Crystal record: Ti4SnGeAs2Te4 (I-42m)

Ti4SnGeAs2Te4 was modelled from Ti2SiAsTe2 (P-4m2; itself a constructed crystal) by replacing Si by Ge, then replacing 50% of the Ge by Sn in an ordered pattern.

How was it computed?
The geometry is from r2SCAN+D3(BJ) (our DFT code, 500 eV cutoff) under symmetry constraints. Single-point runs followed with GAM (VASP). Values from the hybrid HSE06+D3(BJ) (our DFT code) and rVV10 (our DFT code) follow a separate relaxation.

Computing times, on virtual CPUs of a shared AMD EPYC server
Method | k-points | One run
r2SCAN+D3(BJ) (our DFT code) | 6×6×6 | 94 s on 1 CPU
rVV10 (our DFT code) | 6×6×6 | 67 s on 1 CPU
GAM (VASP) | 6×6×6 | not given
r2SCAN+rVV10 (VASP) | 6×6×6 | not given
HSE06+D3(BJ) (our DFT code) | 6×6×6 | 88 s on 12 CPUs
PBEsol+DMFT (w2dynamics) | 6×6×6 | not given
One run is the wall time to compute the 12-atom cell from scratch, at fixed geometry with those k-points, plus any analysis of its bands, orbitals and charges, which differs between methods. DMFT's k-points and times are for primitive cells, which can have fewer atoms, and one run covers its bands and all the iterations of its loop.

The cell's proportions changed by 25% as it relaxed. HSE06+D3(BJ) (our DFT code): In tests on layered crystals, this functional made a layer's own lattice about 1% too small, and put the layers about 3% too close. HSE06+D3(BJ) tends to make a metal's bands too wide and its moments too large, so a GGA is often nearer to measurement. GAM is a nonseparable gradient functional of the Minnesota family, made for molecules, including those with transition metals. The density of states is a broadened average over interpolated bands, and can be 20% or more from the value at the Fermi level itself.

Where are the atoms?
Tetragonal, I-42m (No. 121), with a = 5.459 Å, c = 16.179 Å
Sn 2a (0, 0, 0)
Ge 2b (0, 0, 1/2)
Ti 8i (0.260, 0.260, 0.1241)
As 4c (0, 1/2, 0)
Te 8i (0.255, 0.255, 0.3127)

What does the calculation predict?
Property | r2SCAN+D3(BJ) | HSE06+D3(BJ) | rVV10 | GAM
Formation energy (eV/atom) | −0.617 | −0.716 | −0.433 | n/a
Volume per atom (Å³) | 20.09 | 18.89 | 21.42 | n/a
Bulk modulus (GPa) | n/a | 111 | 79 | n/a
Density of states within 0.4 eV of E_F (states/eV per atom) | 0.49 | 0.31 | 0.64 | 0.59
Shear modulus (GPa) | n/a | 60 | 39 | n/a

It has no band gap in r2SCAN+D3(BJ), and the states at the Fermi level are mainly Ti d. It has none in HSE06+D3(BJ) either. Dynamical mean-field theory (PBEsol+DMFT in w2dynamics; U = 3.7 eV and J = 0.57 eV on Ti d; a static U of 2 eV on As p and 2 eV on Te p) describes the paramagnet at 600 K. Such results depend on U and J, and some true Mott insulators stay metals. The paramagnet is a Fermi liquid. It has a mass enhancement of 1.2 and no large unscreened d moment.

What is known of its stability?
At 0 K, r2SCAN+D3(BJ) finds no imaginary vibration at the zone centre.